Relaxed surfaces of MgGa2O4 (P4122)

Miller indices refer to the conventional cell with roughly a = 5.9 Å, c = 8.3 Å. A slab's termination, or an adsorbate's site, needn't be the most stable one. Unless it was free, the lattice is the bulk crystal's, which may come from another functional.

A (001) slab (32 Ga, 16 Mg and 64 O atoms), relaxed in r2SCAN:
112
Lattice="8.2726 0 0 0 8.2726 0 0 0 30.8477" pbc="T T F"
O 0.83 5.177 7.936
O 4.972 1.102 8.049
O 3.001 3.514 7.953
O 1.401 1.259 8.118
O 7.214 7.183 8.141
Mg 5.156 3.07 8.196
O 5.224 5.072 8.214
Mg 0.902 7.211 8.204
O 2.923 7.188 8.215
Ga 3.189 0.847 8.279
O 7.29 3.32 8.275
Ga 7.187 5.291 8.307
Ga 1.125 3.299 8.359
Ga 3.32 5.303 8.351
Ga 6.131 0.029 9.13
Mg 0.992 1.028 10.239
O 3.091 0.952 10.213
O 7.214 1.109 10.208
O 5.22 3.129 10.245
Ga 7.172 3.07 10.244
O 7.21 5.139 10.245
O 3.223 5.391 10.237
O 1.09 7.297 10.245
O 0.859 3.034 10.266
Mg 5.222 5.189 10.341
O 5.082 7.287 10.339
Ga 3.047 7.269 10.382
Ga 4.135 2.078 11.314
Ga 0.011 6.217 11.311
O 7.316 3.106 12.231
Mg 7.257 1.044 12.309
O 1.021 1.142 12.299
Ga 1.058 3.113 12.257
O 3.011 3.148 12.32
Mg 3.129 5.169 12.297
O 3.186 7.254 12.301
Ga 5.216 7.254 12.333
O 5.193 0.983 12.42
O 1.073 5.108 12.391
O 5.163 5.287 12.351
O 7.17 7.29 12.352
Ga 2.077 0.054 13.385
Ga 6.243 4.163 13.37
O 1.05 3.223 14.284
O 5.197 7.368 14.318
Ga 5.203 1.099 14.4
O 7.164 1.062 14.384
O 5.152 3.058 14.394
Mg 3.111 3.156 14.384
Ga 1.071 5.227 14.381
O 3.027 5.191 14.379
O 1.021 7.193 14.405
Mg 7.264 7.301 14.401
O 3.188 1.097 14.483
O 7.336 5.229 14.47
Ga 0.007 2.135 15.422
Ga 4.129 6.271 15.426
O 5.073 1.093 16.378
O 3.115 3.057 16.443
Mg 5.145 3.164 16.447
O 0.949 5.233 16.365
Ga 7.206 5.236 16.448
O 1.11 1.054 16.468
Ga 3.066 1.091 16.466
O 7.212 3.232 16.53
O 5.245 5.198 16.464
O 7.257 7.195 16.453
Mg 1.025 7.292 16.464
O 3.086 7.36 16.564
Ga 6.166 0.026 17.477
Ga 2.059 4.191 17.463
O 7.216 5.119 18.427
O 3.063 0.972 18.457
O 7.246 1.151 18.497
O 0.95 3.118 18.547
Ga 7.193 3.117 18.514
O 5.239 3.154 18.496
Mg 5.152 5.18 18.538
O 3.115 5.278 18.548
O 1.126 7.284 18.528
Mg 1.007 1.033 18.55
Ga 3.079 7.249 18.59
O 5.093 7.242 18.616
Ga 4.125 2.08 19.537
Ga 0.002 6.215 19.534
Mg 7.187 1.053 20.507
Ga 1.09 3.133 20.466
O 7.327 3.151 20.509
O 5.199 1.002 20.603
O 0.914 1.255 20.61
O 3.046 3.161 20.603
O 1.046 5.088 20.634
Mg 3.144 5.164 20.609
O 5.194 5.245 20.64
O 3.277 7.17 20.582
Ga 5.237 7.206 20.604
O 7.189 7.265 20.603
Ga 6.278 4.165 21.718
Ga 0.817 1.167 22.497
Ga 5.221 1.154 22.541
Ga 3.011 7.436 22.488
O 7.184 0.936 22.633
O 1.214 3.051 22.633
Mg 3.235 3.075 22.644
Ga 0.948 4.983 22.569
O 5.119 7.456 22.573
O 5.195 3.046 22.706
O 2.736 5.395 22.729
Mg 7.253 7.206 22.651
O 7.436 5.239 22.799
O 3.306 1.041 22.911
O 1.135 7.651 22.895

A (001) slab (16 Ga, 8 Mg and 32 O atoms), relaxed in r2SCAN with the first 26 atoms held:
56
Lattice="5.8496 0 0 0 5.8496 0 0 0 29.8978" pbc="T T F"
O 1.509 0.062 11.367
O 4.341 0.062 11.383
Mg 0 1.432 11.375
Ga 2.925 1.42 11.375
O 4.34 2.846 11.458
Ga 1.482 4.368 12.408
Mg 4.417 0 13.441
O 3.004 1.509 13.358
O 5.788 1.509 13.433
Ga 4.43 2.925 13.441
O 5.788 4.341 13.449
O 3.004 4.34 13.524
Ga 1.482 1.482 14.474
O 4.34 3.004 15.424
Mg 0 4.417 15.507
Ga 2.925 4.43 15.507
O 1.509 5.788 15.515
O 4.341 5.788 15.499
O 1.509 3.004 15.59
Ga 4.368 1.482 16.54
O 2.846 4.34 17.49
Mg 1.432 0 17.573
O 0.062 1.509 17.581
Ga 1.42 2.925 17.573
O 0.062 4.341 17.565
O 2.846 1.509 17.656
O 4.34 3.005 7.135
Mg 5.732 4.366 7.235
O 1.547 5.359 7.193
O 4.36 5.762 7.235
O 1.522 3.266 7.338
Ga 3.125 4.372 7.429
Ga 4.36 1.488 8.179
O 0.073 1.509 9.262
O 2.824 1.51 9.35
Ga 1.406 2.938 9.309
O 0.051 4.343 9.338
O 2.86 4.343 9.343
Mg 1.424 5.835 9.272
Ga 4.389 4.368 10.378
O 1.503 2.835 11.311
Ga 4.368 4.385 18.572
O 4.342 0.061 19.646
Ga 2.921 1.413 19.628
Mg 5.848 1.427 19.634
O 1.511 2.84 19.585
O 1.507 0.066 19.665
O 4.347 2.843 19.656
Ga 1.512 4.373 20.734
Ga 4.413 3.035 21.557
O 3.05 1.528 21.653
O 5.791 4.344 21.744
Mg 4.401 5.798 21.689
O 5.678 1.551 21.764
O 3.038 4.321 21.821
Ga 1.459 1.729 22.739

A (110) slab (24 Ga, 12 Mg and 48 O atoms), relaxed in r2SCAN:
84
Lattice="8.2638 0 0 0 8.2726 0 0 0 26.7289" pbc="T T F"
O 8.252 0.888 7.993
O 6.234 7.362 8.005
O 2.092 2.949 8.097
O 4.182 5.314 8.101
O 4.187 0.782 8.208
O 6.392 2.994 8.226
Mg 0.13 3.144 8.18
Mg 6.148 5.111 8.177
O 8.148 5.282 8.221
O 2.079 7.497 8.198
Ga 2.157 1.107 8.339
Ga 4.184 7.162 8.345
Ga 6.275 1.02 8.365
Ga 0.022 7.247 8.36
Ga 3.138 4.135 9.131
O 2.122 1.037 10.248
O 6.133 1.213 10.236
Ga 6.214 3.126 10.246
O 8.248 3.191 10.23
Ga 0.06 5.145 10.246
O 6.294 5.078 10.232
O 0.143 7.056 10.233
Mg 4.138 1.034 10.331
O 4.222 3.122 10.305
O 2.053 5.148 10.302
Mg 2.143 7.234 10.319
O 4.158 7.234 10.252
Ga 1.062 2.108 11.328
Ga 5.219 6.163 11.331
O 6.146 3.098 12.246
O 0.132 5.174 12.245
Mg 0.034 7.26 12.248
Mg 6.246 1.012 12.251
O 4.179 1.129 12.335
O 2.101 7.144 12.329
O 0.022 1.018 12.397
Ga 4.162 3.09 12.364
O 2.187 3.192 12.383
O 4.092 5.08 12.384
Ga 2.117 5.182 12.362
O 6.258 7.254 12.399
Ga 7.27 4.137 13.344
Ga 3.138 8.272 13.385
O 6.319 0.944 14.346
O 4.153 3.119 14.332
O 2.126 5.155 14.33
O 8.224 7.329 14.345
Ga 0.03 1.046 14.365
O 0.047 3.008 14.394
O 6.232 5.265 14.4
Ga 6.249 7.226 14.367
O 2.014 1.038 14.483
Mg 2.114 3.124 14.478
Mg 4.166 5.148 14.481
O 4.264 7.235 14.484
Ga 5.193 2.029 15.401
Ga 1.087 6.246 15.398
O 0.09 1.015 16.424
Mg 0.006 3.102 16.398
Mg 6.275 5.175 16.41
O 6.185 7.261 16.427
O 4.116 0.945 16.498
Ga 2.082 1.011 16.482
O 2.001 2.923 16.493
O 6.254 3.099 16.48
O 0.026 5.175 16.477
O 4.275 5.353 16.496
O 2.162 7.331 16.497
Ga 4.192 7.264 16.483
Ga 7.27 0.001 17.598
Ga 6.289 3.029 18.39
Ga 2.143 3.116 18.364
Ga 0.052 5.247 18.384
Ga 4.154 5.162 18.368
Mg 4.262 0.993 18.549
O 2.26 1.142 18.503
O 0.055 3.354 18.521
O 6.211 4.912 18.53
O 4.016 7.127 18.508
O 6.224 1.187 18.632
O 0.05 7.095 18.628
Mg 2.016 7.298 18.552
O 4.12 3.249 18.735
O 2.102 5.047 18.724

A (100) slab (32 Ga, 16 Mg and 64 O atoms), relaxed in r2SCAN:
112
Lattice="8.2638 0 0 0 11.6992 0 0 0 26.0192" pbc="T T F"
O 6.347 4.106 7.096
O 6.049 7.593 7.096
O 1.653 4.234 7.246
O 2.479 7.466 7.246
Ga 8.075 4.353 7.412
Ga 4.32 7.346 7.412
Mg 2.066 5.85 8.419
O 4 0.022 8.46
Ga 5.218 4.305 8.522
Ga 7.178 7.394 8.522
O 0.132 11.677 8.46
O 3.982 2.945 8.578
O 8.232 5.845 8.583
O 4.164 5.855 8.583
O 0.149 8.754 8.578
Ga 2.155 3.149 8.736
Ga 1.977 8.55 8.736
Mg 2.066 0 8.755
O 0.106 2.974 8.763
O 4.026 8.726 8.763
Ga 7.534 1.408 8.981
Ga 4.862 10.291 8.981
Mg 4.158 1.482 9.879
Mg 8.237 10.217 9.879
O 2.073 1.569 9.952
O 2.059 10.13 9.952
O 6.162 1.486 10.138
O 2.039 4.458 10.094
O 2.093 7.241 10.094
O 6.234 10.213 10.138
O 6.221 4.341 10.177
Mg 0.018 4.509 10.17
Mg 4.114 7.19 10.17
O 6.174 7.358 10.177
Mg 6.198 0 11.531
O 4.122 0.051 11.476
Ga 1.051 1.504 11.547
Ga 6.184 2.955 11.507
Mg 6.198 5.85 11.537
Ga 6.212 8.744 11.507
Ga 3.081 10.195 11.547
O 0.01 11.648 11.476
O 4.207 2.841 11.56
O 8.178 3.004 11.627
Ga 3.107 4.376 11.598
Ga 1.025 7.323 11.598
O 4.218 8.695 11.627
O 8.188 8.859 11.56
O 8.232 5.803 11.702
O 4.164 5.896 11.702
Ga 4.115 1.42 12.926
O 6.108 1.512 12.896
O 6.288 10.187 12.896
Ga 0.017 10.279 12.926
O 2.153 1.51 13.047
O 6.285 4.34 12.972
O 6.11 7.359 12.972
O 1.979 10.189 13.047
O 1.976 4.338 13.123
Ga 8.247 4.429 13.093
Ga 4.149 7.27 13.093
O 2.156 7.361 13.123
O 4.1 0.046 14.318
O 0.032 11.653 14.318
Ga 7.238 1.474 14.421
O 4.046 2.845 14.392
O 0.086 8.854 14.392
Ga 5.157 10.225 14.421
Mg 2.066 0 14.482
Ga 2.052 2.895 14.512
O 0.076 3.009 14.459
Ga 5.183 4.346 14.472
Mg 2.066 5.85 14.488
O 8.254 5.799 14.543
O 4.142 5.9 14.543
Ga 7.213 7.354 14.472
O 4.056 8.69 14.459
Ga 2.08 8.804 14.512
Mg 4.149 1.34 15.849
O 2.09 1.509 15.842
O 2.042 10.19 15.842
Mg 8.246 10.359 15.849
O 6.171 1.392 15.925
O 2.03 4.363 15.882
O 2.102 7.336 15.882
O 6.225 10.308 15.925
O 6.205 4.28 16.067
Mg 0.026 4.368 16.14
Mg 4.106 7.331 16.14
O 6.191 7.419 16.067
Ga 3.402 4.441 17.039
Ga 0.73 7.258 17.039
Ga 6.287 2.701 17.283
O 4.238 2.876 17.256
Mg 6.198 5.85 17.264
O 8.158 8.823 17.256
Ga 6.109 8.999 17.283
O 4.1 0.005 17.436
O 8.114 2.905 17.441
O 4.281 8.794 17.441
O 0.032 11.694 17.436
Ga 1.086 1.545 17.497
Ga 3.046 10.155 17.497
Mg 6.198 0 17.6
O 8.132 5.827 17.559
O 4.264 5.872 17.559
Ga 3.944 1.497 18.607
Ga 0.188 10.202 18.607
O 5.785 1.616 18.774
O 6.611 10.083 18.774
O 2.215 1.744 18.923
O 1.917 9.955 18.923

A (210) slab (32 Ga, 16 Mg and 64 O atoms), relaxed in r2SCAN:
112
Lattice="8.2638 0 0 0 13.0801 0 0 0 24.8381" pbc="T T F"
O 4.164 0.915 7.125
Mg 6.15 1.049 7.324
O 8.068 1.024 7.279
O 5.953 2.97 7.649
O 2.036 9.399 7.609
Mg 3.892 9.291 7.828
O 5.874 9.361 7.799
Ga 4.065 2.647 7.975
O 2.094 2.92 7.971
Ga 0.158 2.661 8.057
Ga 3.376 12.741 8.16
O 8.196 4.497 8.285
O 4.212 11.205 8.502
O 8.094 11.262 8.49
O 4.07 4.447 8.578
Ga 6.24 10.978 8.571
Ga 6.188 4.523 8.703
Ga 2.16 4.658 8.752
Ga 8.244 0.006 8.992
O 2.018 6.439 9.05
Ga 1.011 9.836 8.967
O 6.184 13.008 9.012
O 6.316 6.356 9.148
Mg 0.057 6.502 9.093
O 1.968 0.037 9.201
Mg 6.118 8.362 9.51
O 0.098 1.814 9.748
O 8.199 8.44 9.725
O 4.069 8.568 9.741
O 4.083 1.937 9.777
Mg 2.079 1.975 9.972
Ga 3.055 7.176 10.422
O 6.043 10.446 10.401
Ga 5.185 0.602 10.494
O 2.049 3.935 10.519
O 6.058 4.083 10.538
Ga 4.075 10.391 10.481
O 2.114 10.552 10.477
Mg 4.074 3.914 10.605
O 0.046 12.484 11.002
Ga 6.145 5.909 11.143
O 8.167 5.973 11.108
O 4.013 12.33 11.089
Ga 2.005 12.401 11.149
O 4.141 5.877 11.235
O 6.229 7.785 11.61
Ga 8.218 7.903 11.624
Mg 8.222 1.351 11.709
Ga 7.207 11.136 11.698
O 2.029 1.195 11.787
O 6.187 1.324 11.843
O 1.928 7.823 11.793
Ga 0.967 4.634 11.862
O 8.24 9.729 12.323
O 4.066 9.837 12.335
Mg 6.167 3.289 12.401
Mg 2.035 9.791 12.438
O 8.198 3.244 12.503
O 4.108 3.352 12.515
O 6.059 5.257 13.045
Ga 5.099 8.446 12.976
O 2.055 11.756 12.995
Ga 3.076 1.944 13.141
Mg 4.09 11.729 13.13
O 6.161 11.885 13.051
Ga 4.086 5.177 13.214
O 2.097 5.295 13.229
O 0.009 7.203 13.603
Ga 6.137 0.679 13.689
O 8.145 0.75 13.749
O 4.035 7.107 13.73
Ga 2.013 7.171 13.695
O 4.178 0.596 13.836
Mg 8.206 9.166 14.233
O 1.926 8.997 14.3
O 6.181 9.145 14.319
Ga 1.053 12.478 14.344
O 6.246 2.528 14.361
O 1.911 2.634 14.437
Ga 8.207 2.689 14.357
Ga 7.187 5.904 14.416
Mg 6.211 11.105 14.866
O 8.201 4.513 15.097
O 4.067 4.64 15.113
O 8.215 11.144 15.061
O 4.23 11.266 15.09
Mg 1.986 4.719 15.328
O 6.1 13.043 15.637
Mg 4.189 6.578 15.745
O 2.184 6.724 15.69
O 2.052 0.072 15.826
O 6.15 6.641 15.788
Ga 4.112 13.074 15.846
Ga 5.143 3.244 15.871
Ga 6.292 8.422 16.086
Ga 2.056 8.557 16.135
O 3.962 1.818 16.348
O 0.08 1.875 16.336
Ga 2.108 2.102 16.267
O 8.202 8.633 16.26
O 4.064 8.583 16.553
Ga 7.508 0.339 16.678
Ga 4.29 10.419 16.781
O 6.226 10.16 16.867
Ga 8.197 10.433 16.863
O 1.742 3.719 17.039
Mg 8.024 3.789 17.01
O 6.168 3.681 17.229
O 1.821 10.11 17.189
Mg 2.018 12.031 17.514
O 3.936 12.056 17.559
O 0.032 12.165 17.713
